Relaxed crystal structures

MgV2O4 (I41/a), relaxed in r2SCAN+U:
{"group": "I4_1/a", "origin": 2, "cell": {"a": 5.991, "c": 8.342}, "sites": [["Mg", "4a", 0, 0.25, 0.125], ["V", "8d", 0, 0, 0.5], ["O", "16f", 0.0083, 0.0189, 0.7396]]}

VO2 (P21/c), relaxed in r2SCAN+U:
{"group": "P2_1/c", "cell": {"a": 5.995, "b": 4.458, "c": 5.35, "beta": 123.94}, "sites": [["V", "4e", 0.2482, 0.9899, 0.0118], ["O", "4e", 0.1022, 0.2017, 0.1969], ["O", "4e", 0.4017, 0.7004, 0.2932]]}

VO (C2/m), relaxed in r2SCAN+U:
{"group": "C2/m", "cell": {"a": 4.98, "b": 3.091, "c": 7.948, "beta": 100.98}, "sites": [["V", "2a", 0, 0, 0], ["V", "4i", 0.1024, 0, 0.3349], ["O", "2d", 0, 0.5, 0.5], ["O", "4i", 0.2936, 0, 0.8324]]}

V2O3 (C2/c), relaxed in r2SCAN+U:
{"group": "C2/c", "cell": {"a": 8.631, "b": 5.074, "c": 5.545, "beta": 123.34}, "sites": [["V", "8f", 0.0955, 0.2469, 0.0482], ["O", "4e", 0, 0.0696, 0.25], ["O", "8f", 0.1527, 0.4, 0.7579]]}

VO (C2/m), relaxed in r2SCAN+U:
{"group": "C2/m", "cell": {"a": 4.973, "b": 3.079, "c": 13.152, "beta": 96.61}, "sites": [["V", "2a", 0, 0, 0], ["V", "4i", 0.0612, 0, 0.2007], ["V", "4i", 0.1228, 0, 0.4011], ["O", "2d", 0, 0.5, 0.5], ["O", "4i", 0.2526, 0, 0.699], ["O", "4i", 0.3751, 0, 0.1004]]}

VO (Pmmn), relaxed in r2SCAN:
{"group": "Pmmn", "origin": 2, "cell": {"a": 3.151, "b": 4.243, "c": 2.908}, "sites": [["V", "2a", 0.25, 0.25, 0.2045], ["O", "2b", 0.25, 0.75, 0.2907]]}

VO (C2/m), relaxed in r2SCAN:
{"group": "C2/m", "cell": {"a": 4.903, "b": 3.061, "c": 13.096, "beta": 96.85}, "sites": [["V", "2a", 0, 0, 0], ["V", "4i", 0.064, 0, 0.2005], ["V", "4i", 0.1292, 0, 0.3997], ["O", "2d", 0, 0.5, 0.5], ["O", "4i", 0.2514, 0, 0.6996], ["O", "4i", 0.3786, 0, 0.1002]]}
